Relaxed surfaces of GaScW3O12 (P213)

Miller indices refer to the conventional cell with roughly a = 10.8 Å. A slab's termination, or an adsorbate's site, needn't be the most stable one. Unless it was free, the lattice is the bulk crystal's, which may come from another functional.

A (210) slab (20 Ga, 240 O, 20 Sc and 60 W atoms), relaxed in PBEsol with the first 128 atoms held:
340
Lattice="10.7197 0 0 0 23.9699 0 0 0 41.9582" pbc="T T F"
O 7.535 3.235 16.63
O 3.593 9.223 16.563
O 8.083 6.096 16.663
Sc 4.121 11.25 16.739
O 7.383 14.586 16.731
O 7.803 19.394 16.692
O 5.679 7.226 16.764
O 4.839 13.169 16.826
O 10.224 4.16 16.924
Sc 1.239 5.348 16.92
O 5.881 0.761 17.038
O 5.04 18.66 17.04
Ga 1.743 23.912 16.965
O 2.916 6.507 17.144
W 7.545 10.412 17.153
W 5.664 14.698 17.179
W 8.534 4.514 17.342
W 4.126 7.769 17.435
O 10.545 20.214 17.419
O 5.855 10.534 17.688
W 6.594 18.87 17.877
O 1.134 1.531 17.952
O 9.586 13.439 17.991
O 2.988 17.118 18.056
O 3.337 23.805 18.114
O 0.175 6.596 18.235
O 0.539 22.919 18.164
W 5.055 0.126 18.472
O 7.127 17.3 18.517
O 1.767 4.273 18.648
O 8.544 10.215 18.604
O 3.185 11.358 18.561
W 10.415 21.447 18.692
O 5.534 14.977 18.929
O 5.899 22.623 19
O 8.348 4.455 19.109
O 8.697 21.738 19.05
O 4.226 8.134 19.174
O 6.494 20.042 19.212
W 1.234 2.703 19.287
O 0.496 11.039 19.477
O 5.185 1.359 19.746
W 9.486 13.804 19.729
W 3.174 17.058 19.822
W 0.305 6.875 19.985
W 2.186 11.161 20.011
O 8.276 15.066 20.021
O 10.4 2.913 20.125
O 0.521 20.812 20.126
Sc 6.598 16.225 20.244
O 4.864 17.413 20.241
Ga 7.103 21.631 20.2
O 10.199 8.404 20.338
O 2.023 6.987 20.433
Sc 9.481 10.323 20.425
O 0.319 14.347 20.4
O 2.443 2.178 20.472
O 2.723 15.477 20.501
O 2.175 18.337 20.535
O 8.953 12.35 20.601
O 10.181 5.569 20.846
Ga 8.976 4.014 20.921
O 2.637 9.669 20.87
O 7.732 23.345 20.934
Ga 3.617 7.971 21.037
O 2.372 12.61 21.024
O 7.996 2.316 21.089
O 4.821 6.416 21.112
O 7.535 17.617 21.423
O 3.593 23.605 21.357
Sc 4.121 1.662 21.533
O 7.383 4.998 21.525
O 7.803 9.806 21.486
O 8.083 20.478 21.457
O 4.839 3.581 21.62
O 5.679 21.607 21.558
O 10.224 18.542 21.718
Sc 1.239 19.73 21.714
O 5.04 9.072 21.834
Ga 1.743 14.324 21.759
O 5.881 15.143 21.832
W 7.545 0.824 21.947
O 2.916 20.889 21.938
W 5.664 5.11 21.973
W 8.534 18.896 22.136
O 10.545 10.626 22.213
W 4.126 22.151 22.229
O 5.855 0.946 22.481
W 6.594 9.282 22.671
O 1.134 15.913 22.746
O 9.586 3.851 22.785
O 2.988 7.53 22.85
O 3.337 14.217 22.908
O 0.539 13.331 22.958
O 0.175 20.978 23.029
O 7.127 7.712 23.311
W 5.055 14.508 23.266
O 8.544 0.627 23.398
O 3.185 1.77 23.355
O 1.767 18.654 23.442
W 10.415 11.859 23.486
O 5.534 5.389 23.723
O 8.697 12.15 23.844
O 5.899 13.035 23.794
O 8.348 18.837 23.903
O 6.494 10.454 24.006
O 4.226 22.516 23.968
W 1.234 17.085 24.081
O 0.496 1.451 24.271
W 9.486 4.216 24.523
O 5.185 15.741 24.54
W 3.174 7.471 24.616
W 2.186 1.573 24.805
O 8.276 5.478 24.815
W 0.305 21.257 24.779
O 0.521 11.224 24.92
O 10.4 17.295 24.919
Sc 6.598 6.637 25.038
O 4.864 7.825 25.035
Ga 7.103 12.043 24.993
O 10.199 22.786 25.132
Sc 9.481 0.735 25.219
O 0.319 4.759 25.194
O 2.023 21.369 25.227
O 2.723 5.889 25.295
O 2.175 8.75 25.329
O 2.443 16.56 25.266
O 8.953 2.762 25.395
O 4.263 18.242 7.776
O 1.166 21.841 8.218
O 0.146 2.068 8.405
O 9.992 9.025 8.36
O 2.469 12.067 8.502
O 3.285 6.647 8.981
W 4.855 18.264 9.379
O 6.542 17.471 9.469
O 0.615 6.083 9.801
W 1.11 22.417 9.829
O 1.446 0.187 9.861
W 9.382 9.014 9.953
O 7.94 10.172 10.028
O 4.941 12.098 9.991
W 0.395 2.056 10.091
W 3.106 12.131 10.082
O 4.814 19.916 10.106
W 2.294 6.401 10.354
O 8.887 7.338 10.36
O 3.827 17.258 10.435
O 2.093 2.602 10.546
O 10.136 22.239 10.469
O 10.219 3.602 10.559
Sc 9.682 5.44 10.799
Sc 6.608 11.372 10.753
O 2.334 21.527 10.849
O 2.456 13.62 10.898
O 9.917 0.976 10.994
O 2.549 10.711 10.996
O 10.678 9.553 11.076
Ga 7.174 17.212 11.152
O 4.681 1.692 11.319
O 2.933 5.008 11.317
O 2.283 7.906 11.354
Ga 9.022 23.398 11.431
O 7.295 0.328 11.465
O 8.081 18.768 11.513
Ga 3.482 3.226 11.583
O 7.607 12.894 11.625
O 7.879 21.746 11.596
O 8.166 15.738 11.653
O 7.858 5.007 11.817
Sc 3.943 20.884 11.756
O 4.842 22.8 11.833
O 10.307 13.789 11.937
W 5.627 0.394 12.105
Ga 1.588 9.476 12.118
O 5.835 10.343 12.23
O 3.202 18.989 12.245
O 5.141 4.099 12.285
Sc 1.478 14.702 12.259
O 5.757 17.11 12.306
W 8.629 14.151 12.376
W 7.519 20.236 12.427
O 2.863 16.051 12.538
O 10.533 5.904 12.59
W 3.981 17.448 12.628
O 5.789 20.176 12.728
W 6.698 4.481 13.046
O 1.028 11.059 13.239
O 2.872 2.672 13.297
O 3.288 9.422 13.32
O 9.515 23.22 13.272
O 0.193 16.029 13.361
O 0.574 8.529 13.511
W 4.986 9.714 13.684
O 3.202 21.169 13.741
O 7.321 2.993 13.796
O 5.692 0.687 13.863
W 10.4 7.065 13.928
O 1.876 13.709 13.925
O 8.349 20.194 13.985
O 8.413 14.04 14.121
O 8.683 7.41 14.248
O 5.837 8.264 14.244
O 6.528 5.701 14.346
O 4.108 17.621 14.399
W 1.196 12.187 14.58
O 0.499 20.645 14.633
O 5.107 10.987 14.92
W 9.505 23.485 15.034
W 3.172 2.662 15.051
W 0.227 16.471 15.093
W 2.201 20.809 15.147
O 0.469 6.362 15.347
O 10.349 12.535 15.339
O 10.092 18.014 15.3
O 8.286 0.729 15.424
Sc 6.599 1.86 15.399
O 4.876 3.032 15.381
Ga 7.092 7.232 15.396
O 0.357 0.098 15.611
Sc 9.501 19.968 15.643
O 2.793 1.079 15.748
O 1.898 16.624 15.661
O 2.192 3.936 15.789
O 2.337 11.611 15.797
O 9.078 22.016 15.93
O 10.075 15.204 15.996
O 2.677 19.308 15.993
O 7.715 8.967 16.14
Ga 8.95 13.617 16.143
Ga 3.58 17.591 16.24
O 2.326 22.211 16.232
O 7.976 11.912 16.278
O 4.8 15.996 16.342
O 10.159 19.959 25.616
O 2.616 0.073 25.68
O 7.686 13.744 25.726
Ga 8.94 18.364 25.719
O 2.356 3.018 25.818
Ga 3.59 22.338 25.816
O 3.718 13.939 26.029
O 8.036 16.647 25.966
O 4.716 20.751 25.962
O 7.697 0.374 26.162
O 7.552 8.049 26.169
O 8.153 10.906 26.21
O 5.716 11.887 26.347
Sc 4.141 15.987 26.315
O 7.258 19.331 26.297
O 2.926 11.256 26.534
Ga 1.733 4.753 26.562
O 5.829 5.623 26.611
O 10.236 8.953 26.578
Sc 1.239 10.125 26.56
O 4.99 23.42 26.619
O 4.732 17.941 26.659
W 7.561 15.146 26.811
W 8.532 9.323 26.907
W 4.145 12.469 26.925
W 5.586 19.484 26.865
O 10.466 0.998 27.039
O 5.859 15.309 27.325
W 6.555 23.768 27.378
O 1.169 6.284 27.613
O 9.468 18.334 27.56
O 0.477 3.721 27.714
O 3.323 4.575 27.71
O 3.053 21.915 27.837
W 5.04 4.92 28.031
O 2.989 15.761 27.973
O 7.236 22.246 28.033
O 0.332 11.298 28.095
O 1.961 8.992 28.163
O 8.562 14.786 28.218
W 10.346 2.271 28.274
O 5.933 3.456 28.447
O 8.648 2.563 28.638
O 5.553 19.926 28.597
O 6.388 0.926 28.719
O 8.232 9.313 28.661
O 4.155 12.735 28.687
W 1.338 7.504 28.912
O 0.429 15.778 29.23
W 9.341 18.507 29.33
O 5.173 6.081 29.368
O 8.223 19.904 29.421
W 2.16 15.719 29.531
W 3.269 21.804 29.583
O 0.475 1.642 29.729
O 10.501 7.886 29.674
O 8.562 16.965 29.713
O 0.397 18.845 29.652
Sc 6.838 21.253 29.7
Ga 6.948 2.509 29.84
W 0.267 11.591 29.854
O 4.947 22.165 30.021
O 2.498 6.978 30.142
O 10.201 13.155 30.125
Sc 9.303 15.071 30.202
O 2.806 20.217 30.305
O 2.247 23.061 30.334
Ga 8.842 8.759 30.375
O 2.519 14.209 30.362
O 2.721 17.187 30.445
O 1.935 11.657 30.493
Ga 3.662 12.557 30.527
O 7.643 4.079 30.604
O 8.293 6.977 30.641
O 10.041 10.293 30.639
Ga 1.814 18.743 30.806
O 5.318 2.432 30.882
O 7.908 1.274 30.963
O 4.557 11.009 30.964
O 7.693 14.427 31.109
O 7.816 22.335 31.06
Sc 1.248 0.613 31.205
Sc 4.322 6.545 31.159
O 4.859 8.383 31.399
O 7.453 9.383 31.412
O 4.776 13.716 31.489
O 9.186 18.696 31.523
O 3.527 4.647 31.598
W 7.654 5.584 31.604
O 2.58 1.812 31.93
W 5.755 9.929 31.867
O 10.174 16.039 31.853
W 8.466 23.823 31.876
W 4.023 2.971 32.005
O 10.301 23.857 31.967
O 6.806 11.798 32.097
W 6.47 13.538 32.129
O 5.975 5.901 32.157
O 1.182 18.483 32.489
W 10.215 17.691 32.579
O 8.645 5.338 32.977
O 7.828 23.887 33.456
O 4.632 2.96 33.598
O 5.506 9.917 33.553
O 6.525 14.113 33.741
O 9.622 17.713 34.182

A (100) slab (4 Ga, 48 O, 4 Sc and 12 W atoms), relaxed in PBEsol with the first 28 atoms held:
68
Lattice="10.7197 0 0 0 10.7197 0 0 0 26.629" pbc="T T F"
O 1.767 10.545 11.13
O 8.348 0.319 11.173
O 7.535 8.276 11.155
O 7.383 2.723 11.769
W 5.664 3.174 11.869
Sc 6.598 6.598 11.873
Ga 8.976 1.743 12.378
O 5.534 4.864 12.402
O 2.723 6.494 12.657
O 8.276 5.881 12.81
W 1.234 10.415 12.82
O 10.4 0.539 13.007
O 4.839 2.175 13.078
O 1.134 8.697 13.271
O 9.586 3.337 13.358
O 0.319 5.899 13.623
O 5.881 7.535 13.551
O 2.443 0.521 13.819
W 9.486 5.055 13.809
O 7.996 1.134 13.972
O 5.185 10.224 14.227
Ga 1.743 7.103 14.251
Sc 4.121 1.239 14.756
W 5.055 8.534 14.76
O 3.337 8.083 14.86
O 3.185 2.916 15.474
O 8.953 5.185 15.499
O 2.372 5.679 15.456
O 6.352 6.579 7.12
O 4.641 4.347 7.964
O 10.083 3.016 8.148
W 5.469 5.948 8.443
O 0.479 0.446 8.632
O 7.519 9.798 8.736
O 4.133 7.04 8.872
O 2.033 2.787 9.177
W 0.327 2.145 9.253
Ga 3.591 3.676 9.283
Sc 1.089 9.495 9.551
O 6.494 5.778 9.934
O 10.053 8.926 9.933
O 2.033 7.894 10.248
W 8.341 9.541 10.217
O 4.842 2.786 10.312
O 3.126 5.051 10.405
O 10.25 2.219 10.861
W 3.241 6.769 10.968
O 4.804 7.52 11.285
O 5.916 2.16 15.344
W 7.479 1.41 15.661
O 0.469 7.579 15.768
O 7.594 10.411 16.224
O 5.877 8.146 16.317
O 8.687 2.534 16.381
W 2.378 4.181 16.412
O 4.226 0.418 16.695
O 0.667 3.566 16.696
Sc 9.63 4.135 17.078
Ga 7.129 9.036 17.346
W 10.393 7.505 17.376
O 8.687 8.146 17.452
O 6.586 1.68 17.757
O 3.201 4.438 17.893
O 10.24 5.806 17.997
W 5.25 0.588 18.186
O 0.637 8.376 18.481
O 6.079 9.707 18.665
O 4.367 1.219 19.509

A (320) slab (16 Ga, 192 O, 16 Sc and 48 W atoms), relaxed in PBEsol with the first 176 atoms held:
272
Lattice="10.7197 0 0 0 38.6503 0 0 0 31.1655" pbc="T T F"
O 3.593 20.496 11.679
W 5.055 35.492 11.729
O 2.723 12.325 11.838
W 6.594 30.232 11.786
W 2.186 7.981 11.887
O 0.319 11.192 11.878
O 5.679 18.539 12.126
W 7.545 21.75 12.116
O 8.083 17.406 12.166
O 2.988 28.515 12.181
W 1.234 38.149 12.218
O 8.953 9.235 12.325
W 10.415 32.89 12.275
W 0.305 3.726 12.393
Sc 9.481 7.202 12.402
O 5.899 34.096 12.435
O 7.535 14.563 12.487
Sc 1.239 16.696 12.514
O 10.199 5.286 12.553
O 2.916 17.873 12.592
O 5.855 21.937 12.632
O 9.586 24.856 12.573
O 7.127 28.754 12.615
O 8.697 33.223 12.595
O 2.372 9.545 12.712
O 10.224 15.517 12.665
W 4.126 19.162 12.724
O 2.023 3.893 12.823
O 5.185 36.872 12.839
O 2.637 6.607 12.924
W 8.534 15.921 13.036
O 6.494 31.56 12.966
O 10.4 38.462 13.022
Ga 1.743 11.337 13.229
O 5.881 12.159 13.2
Ga 3.617 4.943 13.301
O 5.534 26.499 13.313
O 10.181 2.536 13.409
O 3.185 22.863 13.396
O 7.803 6.821 13.518
O 2.443 37.776 13.458
O 4.821 3.41 13.567
O 8.544 21.734 13.581
Ga 8.976 1.003 13.676
O 0.175 18.097 13.664
Ga 7.103 33.26 13.748
O 0.521 32.437 13.777
W 3.174 28.676 13.941
O 5.04 6.134 13.954
O 1.134 13.036 14.011
O 10.545 7.724 14.138
O 7.996 37.989 14.053
O 7.383 2.054 14.153
O 0.496 22.659 14.345
W 9.486 25.434 14.252
O 4.864 29.079 14.312
O 7.732 35.052 14.265
O 4.839 0.66 14.424
O 3.337 11.373 14.382
O 1.767 15.843 14.361
O 4.226 19.74 14.404
O 8.276 26.723 14.385
O 0.539 10.501 14.541
Sc 6.598 27.901 14.463
O 2.175 30.033 14.489
W 5.664 2.22 14.584
Sc 4.121 37.395 14.575
W 5.055 11.707 14.702
O 3.593 35.362 14.652
W 6.594 6.447 14.759
O 8.348 16.081 14.796
O 2.723 27.19 14.811
W 2.186 22.847 14.86
O 0.319 26.057 14.851
O 8.083 32.272 15.139
O 5.679 33.405 15.099
W 7.545 36.615 15.09
O 2.988 4.731 15.154
W 10.415 9.105 15.248
W 1.234 14.365 15.191
O 8.953 24.1 15.298
O 5.899 10.311 15.408
W 0.305 18.591 15.366
Sc 9.481 22.067 15.375
O 9.586 1.072 15.546
O 10.199 20.152 15.526
O 7.535 29.429 15.461
Sc 1.239 31.561 15.487
O 7.127 4.969 15.589
O 8.697 9.438 15.568
O 10.224 30.383 15.638
O 2.916 32.739 15.565
O 5.855 36.803 15.605
O 2.372 24.41 15.685
W 4.126 34.028 15.697
O 5.185 13.088 15.812
O 2.023 18.758 15.796
O 6.494 7.775 15.939
O 2.637 21.473 15.897
O 10.4 14.677 15.996
W 8.534 30.786 16.009
Ga 1.743 26.202 16.202
O 5.881 27.025 16.173
O 5.534 2.714 16.286
Ga 3.617 19.809 16.274
O 2.443 13.991 16.431
O 10.181 17.402 16.382
O 3.185 37.728 16.369
O 4.821 18.275 16.541
O 7.803 21.686 16.491
Ga 8.976 15.869 16.649
O 0.175 32.963 16.637
O 8.544 36.599 16.554
Ga 7.103 9.475 16.721
O 0.521 8.653 16.75
W 3.174 4.891 16.914
O 5.04 21 16.927
O 7.996 14.205 17.026
O 1.134 27.902 16.984
O 7.383 16.919 17.127
O 10.545 22.59 17.111
W 9.486 1.65 17.226
O 7.732 11.267 17.238
O 4.864 5.295 17.285
O 1.767 30.708 17.334
O 0.496 37.525 17.318
O 8.276 2.939 17.358
Sc 6.598 4.116 17.436
O 4.839 15.526 17.397
O 3.337 26.239 17.355
O 4.226 34.605 17.377
O 2.175 6.248 17.462
Sc 4.121 13.61 17.548
O 0.539 25.366 17.515
O 3.593 11.577 17.625
W 5.664 17.086 17.557
W 6.594 21.313 17.732
W 5.055 26.572 17.675
O 0.319 2.272 17.824
O 2.723 3.406 17.784
O 8.348 30.947 17.769
W 2.186 37.712 17.833
O 8.083 8.487 18.112
O 5.679 9.62 18.072
W 7.545 12.83 18.063
O 2.988 19.596 18.127
W 10.415 23.97 18.221
W 1.234 29.23 18.164
O 8.953 0.316 18.271
W 0.305 33.457 18.339
Sc 9.481 36.933 18.348
O 7.535 5.644 18.434
O 5.899 25.176 18.381
Sc 1.239 7.776 18.46
O 2.916 8.954 18.538
O 9.586 15.937 18.519
O 8.697 24.304 18.541
O 10.199 35.017 18.499
O 10.224 6.598 18.611
O 5.855 13.018 18.578
O 7.127 19.834 18.562
O 2.372 0.625 18.658
W 4.126 10.243 18.67
O 5.185 27.953 18.785
O 2.023 33.624 18.77
O 6.494 22.641 18.912
O 2.637 36.338 18.87
W 8.534 7.002 18.982
O 10.4 29.543 18.969
O 5.881 3.24 19.146
Ga 1.743 2.417 19.175
Ga 3.617 34.674 19.247
O 5.534 17.58 19.259
O 2.443 28.857 19.405
O 10.181 32.267 19.355
O 7.803 36.552 19.465
O 2.784 31.964 7.427
O 0.166 27.397 7.61
O 1.256 22.953 7.811
O 10.668 17.976 8.039
O 0.24 31.315 8.427
W 1.902 31.899 8.879
O 1.532 25.43 9.196
O 2.56 13.582 9.303
W 0.542 27.184 9.254
W 1.239 23.649 9.367
O 2.237 27.935 9.497
O 1.797 33.638 9.509
O 8.147 17.998 9.554
W 10.049 18.318 9.603
O 9.725 9.956 9.678
Sc 9.744 30.39 9.72
O 10.306 20.002 9.918
O 2.691 30.64 9.909
O 9.869 26.186 9.966
O 10.454 28.721 10.031
O 10.304 23.549 10.066
O 5.801 35.923 10.245
O 2.559 22.926 10.395
Ga 3.499 28.868 10.429
O 3.179 7.966 10.489
O 4.811 27.268 10.582
O 7.855 30.584 10.557
Ga 1.731 35.102 10.648
O 0.125 3.294 10.743
O 5.034 13.776 10.795
O 0.302 17.396 10.847
Ga 9.016 24.763 10.799
W 3.18 13.762 10.887
O 5.055 29.93 10.927
O 1.235 36.859 10.87
Ga 7.211 18.483 11.005
O 7.316 25.784 11.043
O 8.15 11.858 11.14
O 7.62 20.268 11.14
O 7.913 23.158 11.09
O 10.628 31.571 11.096
W 9.481 10.587 11.249
O 0.45 7.705 11.394
O 4.807 24.456 11.411
O 1.733 0.97 11.509
O 3.324 34.995 11.465
Sc 6.642 13.024 11.62
O 2.464 15.243 11.614
W 5.627 26.028 11.579
Sc 4.001 22.535 11.682
O 0.37 34.433 11.719
O 10.561 18.608 19.232
O 8.536 12.805 19.463
Ga 8.862 30.649 19.568
O 0.515 23.5 19.726
W 9.766 17.177 19.841
Ga 7 24.349 19.822
W 3.17 19.646 19.919
O 4.416 33.155 19.931
O 4.829 35.893 20.004
O 4.918 0.759 20.151
O 4.233 10.747 20.308
O 7.596 26.118 20.309
O 8.327 29.028 20.308
O 7.431 31.568 20.259
W 4.761 2.46 20.376
Sc 6.754 19.02 20.385
O 4.876 19.949 20.407
O 2.846 2.889 20.477
O 8.108 17.674 20.534
Sc 4.296 28.581 20.498
O 4.852 30.511 20.466
O 2.713 18.145 20.588
O 6.812 34.012 20.635
W 6.555 35.76 20.567
O 8.387 7.245 20.678
O 2.179 21.008 20.655
W 5.725 32.102 20.742
O 5.363 24.437 20.866
O 3.531 26.736 21.016
O 0.021 16.501 21.091
O 7.982 23.391 21.103
W 7.584 27.659 21.242
Sc 1.271 22.553 21.328
O 7.742 20.477 21.433
O 5.88 28.095 21.635
O 2.576 23.971 21.815
W 3.983 25.142 21.767
O 5.386 2.816 21.928
W 8.468 21.983 22.105
O 6.7 36.394 22.148
O 10.299 21.983 22.167
O 5.619 32.254 22.433
O 8.44 27.448 22.705
O 4.477 25.443 23.373
O 7.871 22.196 23.69

A (302) slab (16 Ga, 192 O, 16 Sc and 48 W atoms), relaxed in PBEsol with the first 178 atoms held:
272
Lattice="10.7197 0 0 0 38.6503 0 0 0 31.045" pbc="T T F"
O 8.697 0.078 11.645
O 2.175 12.728 11.647
W 3.174 11.264 11.663
Ga 1.743 24.716 11.728
W 2.186 21.102 11.781
O 1.134 26.585 11.797
Sc 4.121 4.691 11.868
O 9.586 7.212 11.869
O 5.534 9.013 11.921
O 4.864 11.779 11.851
O 2.372 22.863 11.941
Sc 1.239 14.522 11.981
W 6.594 35.656 12.049
O 4.821 32.394 12.117
O 10.181 31.527 12.307
Sc 6.598 10.749 12.443
W 1.234 28.265 12.375
O 7.732 2.409 12.483
O 0.175 16.258 12.503
W 7.545 4.169 12.643
O 10.224 13.492 12.573
O 4.226 18.059 12.555
Sc 9.481 20.581 12.555
O 6.494 37.336 12.627
Ga 7.103 0.556 12.695
O 3.593 2.843 12.721
O 8.276 9.633 12.824
O 7.535 12.544 12.776
W 8.534 14.008 12.76
O 3.337 25.193 12.779
W 5.055 25.624 12.946
O 5.855 4.54 13.047
O 2.723 10.227 13.037
O 10.4 28.863 12.998
O 0.521 38.458 13.038
Ga 8.976 30.214 13.143
O 2.988 34.224 13.073
W 9.486 8.392 13.197
O 7.383 31.368 13.179
O 2.637 20.233 13.266
O 0.539 24.449 13.262
O 3.185 5.689 13.396
O 10.199 18.871 13.432
O 5.185 27.326 13.44
O 7.127 34.611 13.383
O 0.319 9.197 13.51
W 5.664 31.688 13.513
O 7.803 20.658 13.733
O 2.443 28.398 13.664
O 5.679 1.209 13.887
W 0.305 17.369 13.884
O 8.544 4.717 14.001
O 1.767 14.445 14.014
O 10.545 21.731 13.957
O 4.839 30.185 13.965
O 5.899 24.607 14.135
O 7.996 28.823 14.131
W 4.126 2.014 14.199
O 2.023 17.688 14.217
O 8.348 14.832 14.324
Ga 3.617 18.842 14.254
O 8.083 0.179 14.359
O 0.496 5.866 14.35
O 5.881 10.598 14.358
O 5.04 20.193 14.399
W 10.415 23.432 14.451
O 2.916 0.773 14.573
O 8.697 23.863 14.618
W 3.174 35.049 14.636
O 2.175 36.513 14.62
O 8.953 7.562 14.676
Ga 1.743 9.85 14.701
W 2.186 6.237 14.754
O 1.134 11.72 14.77
Sc 4.121 28.476 14.841
O 9.586 30.997 14.842
O 4.864 35.564 14.824
O 2.372 7.997 14.914
O 5.534 32.798 14.894
W 6.594 20.791 15.022
Sc 1.239 38.307 14.954
O 4.821 17.529 15.09
W 1.234 13.4 15.348
O 10.181 16.662 15.28
Sc 6.598 34.534 15.416
O 0.175 1.393 15.476
O 4.226 3.194 15.528
Sc 9.481 5.715 15.528
O 7.732 26.193 15.456
O 10.224 37.277 15.546
O 6.494 22.471 15.6
W 7.545 27.954 15.616
Ga 7.103 24.34 15.668
O 3.593 26.628 15.694
O 7.535 36.328 15.749
W 8.534 37.792 15.734
O 3.337 10.328 15.752
O 8.276 33.417 15.797
W 5.055 10.758 15.919
O 10.4 13.998 15.971
O 2.988 19.358 16.046
O 0.521 23.593 16.011
O 5.855 28.325 16.02
O 2.723 34.012 16.01
Ga 8.976 15.349 16.116
O 2.637 5.367 16.239
O 0.539 9.583 16.235
O 7.383 16.502 16.152
W 9.486 32.177 16.171
O 10.199 4.005 16.405
O 5.185 12.46 16.413
O 7.127 19.745 16.356
O 3.185 29.473 16.369
W 5.664 16.822 16.486
O 0.319 32.981 16.483
O 2.443 13.532 16.637
O 7.803 5.793 16.706
W 0.305 2.503 16.857
O 10.545 6.865 16.93
O 4.839 15.32 16.938
O 5.679 24.994 16.86
O 8.544 28.502 16.974
O 1.767 38.23 16.987
O 5.899 9.742 17.108
O 7.996 13.958 17.104
O 2.023 2.823 17.19
Ga 3.617 3.976 17.227
W 4.126 25.799 17.172
O 8.083 23.963 17.332
O 0.496 29.65 17.323
O 5.881 34.383 17.332
O 8.348 38.617 17.297
O 5.04 5.327 17.372
W 10.415 8.567 17.424
O 2.916 24.558 17.546
O 8.697 8.998 17.591
W 3.174 20.183 17.609
O 2.175 21.647 17.594
O 8.953 31.347 17.649
W 2.186 30.022 17.727
Ga 1.743 33.635 17.675
O 1.134 35.505 17.743
Sc 4.121 13.61 17.814
O 9.586 16.131 17.815
O 4.864 20.699 17.797
O 5.534 17.933 17.867
Sc 1.239 23.441 17.927
O 2.372 31.782 17.887
W 6.594 5.925 17.995
O 4.821 2.663 18.063
O 10.181 1.796 18.253
W 1.234 37.185 18.321
O 7.732 11.328 18.429
Sc 6.598 19.669 18.389
O 0.175 25.177 18.449
O 10.224 22.411 18.519
O 4.226 26.978 18.501
Sc 9.481 29.5 18.502
O 6.494 7.605 18.573
Ga 7.103 9.475 18.642
W 7.545 13.088 18.589
O 3.593 11.763 18.667
O 7.535 21.463 18.722
W 8.534 22.927 18.707
O 3.337 34.112 18.725
O 8.276 18.552 18.77
W 5.055 34.543 18.892
O 10.4 37.783 18.944
O 2.988 4.493 19.019
O 0.521 8.727 18.985
O 5.855 13.459 18.993
O 2.723 19.147 18.984
Ga 8.976 0.483 19.089
O 7.383 1.637 19.126
W 9.486 17.311 19.144
O 2.637 29.152 19.212
O 0.539 33.368 19.208
O 7.127 4.88 19.329
O 2.807 35.627 7.399
O 1.997 5.391 8.003
O 5.949 1.752 8.429
O 0.24 35.482 8.528
O 1.189 2.765 8.677
W 1.939 36.08 8.788
O 1.899 37.921 8.807
Ga 1.796 1.107 9.214
O 5.058 8.499 9.165
W 1.227 4.536 9.251
O 0.118 31.06 9.425
O 10.349 5.42 9.589
O 3.977 17.806 9.723
O 3.454 1.327 9.861
W 5.199 1.854 9.965
O 7.513 7.415 10.071
Sc 9.775 35.044 10.065
O 2.947 10.385 10.194
O 2.669 35.169 10.183
O 0.395 0.88 10.411
Ga 8.951 6.327 10.393
O 5.275 3.547 10.516
O 3.299 20.839 10.506
O 2.324 4.597 10.64
W 5.757 7.831 10.562
O 10.58 33.458 10.64
O 7.871 35.484 10.791
W 0.616 31.765 10.893
O 2.346 32.425 10.895
O 4.843 6.347 10.991
O 10.604 36.636 10.961
O 6.079 0.776 11.099
O 8.052 4.868 11.079
W 3.117 17.607 11.195
O 2.488 15.863 11.256
O 1.779 18.791 11.273
O 1.512 29.645 11.26
Ga 3.525 33.789 11.345
O 8.084 15.031 11.446
O 0.284 21.055 11.447
O 5.843 25.487 11.42
O 5.062 35.013 11.383
W 10.398 38.332 11.512
O 5.116 36.258 19.346
O 0.32 18.059 19.434
O 10.249 27.851 19.359
W 5.673 2.002 19.484
O 7.633 29.374 19.601
O 2.409 37.267 19.669
O 5.584 9.923 19.782
W 0.362 26.337 19.829
O 8.546 13.604 19.885
O 10.481 30.655 19.903
Ga 3.526 27.738 20.014
O 4.856 0.491 20.055
W 4.105 10.863 20.148
O 5.84 33.488 20.084
O 8.125 8.992 20.219
O 8.302 23.803 20.173
O 2.122 26.649 20.372
W 10.407 32.364 20.434
O 9.042 16.525 20.646
O 10.571 3.301 20.701
W 3.228 5.212 20.657
O 2.747 9.767 20.738
O 8.658 32.845 20.716
Sc 4.163 37.438 20.659
O 5.571 3.121 20.809
O 2.181 6.692 20.817
Sc 1.329 8.439 20.799
O 4.952 28.503 20.83
O 9.156 0.73 20.868
O 4.94 5.691 21
W 6.583 29.358 21.038
O 10.3 25.69 21.19
O 7.471 36.341 21.238
Sc 6.83 4.905 21.336
O 4.436 11.983 21.393
Ga 6.989 32.818 21.443
O 6.393 31.094 21.571
W 9.483 2.4 21.695
O 2.771 4.065 21.838
O 7.885 6.522 21.784
W 8.57 8.215 21.754
O 10.394 8.275 21.874
O 0.561 32.464 21.898
O 7.991 3.455 21.97
O 4.787 36.496 22.213
O 7.442 28.554 22.263
W 6.504 35.851 22.588
O 6.635 33.993 22.756
O 7.895 9.088 23.056
O 10.26 2.09 23.194
O 7.118 36.603 23.994
